Relaxed surfaces of Ra8BiSn3Hg4 (Pmm2)

Miller indices refer to the conventional cell with roughly a = 5.0 Å, b = 10.5 Å, c = 13.0 Å. A slab's termination, or an adsorbate's site, needn't be the most stable one. Unless it was free, the lattice is the bulk crystal's, which may come from another functional.

A (121) slab (3 Bi, 12 Hg, 24 Ra and 9 Sn atoms), relaxed in r2SCAN with the first 16 atoms held:
48
Lattice="14.1952 0 0 -3.6239 13.9245 0 0 0 24.1105" pbc="T T F"
Hg 12.369 3.194 11.436
Hg 10.557 10.161 11.432
Hg 2.568 13.644 11.438
Hg 4.513 6.716 11.475
Ra 12.218 6.874 11.646
Ra 4.252 10.4 11.624
Ra 6.064 3.368 11.688
Ra 10.428 13.842 11.652
Ra 9.755 0.647 12.437
Ra 7.957 7.612 12.441
Ra -0.083 11.113 12.404
Ra 1.729 4.093 12.457
Sn 3.509 0.868 12.676
Sn 9.699 4.353 12.672
Bi 1.653 7.819 12.663
Sn 7.887 11.307 12.679
Ra 7.95 0.058 8.249
Hg 6.321 3.373 8.222
Ra -0.103 3.583 8.245
Hg 12.341 6.938 8.221
Ra 6.156 7.078 8.231
Hg 4.343 10.369 8.223
Ra -1.887 10.584 8.212
Hg 10.511 13.887 8.228
Ra 3.569 0.828 9.011
Sn 11.505 1.113 8.991
Ra 9.764 4.345 9.021
Bi 3.482 4.588 8.992
Ra 1.725 7.824 9.015
Sn 9.705 8.09 9.002
Ra 7.922 11.287 9.005
Sn 1.69 11.528 9.004
Hg 4.321 3.116 14.926
Hg 10.525 6.587 14.912
Hg 8.687 13.559 14.903
Hg 2.705 10.12 14.996
Ra 10.473 10.221 15.142
Ra 12.261 3.256 15.232
Ra 4.296 6.712 15.226
Ra 2.441 13.717 15.194
Ra 1.743 0.464 15.869
Ra 7.964 3.926 15.898
Ra -0.05 7.442 15.908
Ra 6.223 10.901 15.927
Sn 9.768 0.625 16.052
Sn 1.769 4.142 16.05
Sn 8.004 7.59 16.065
Bi -0.085 11.094 16.063
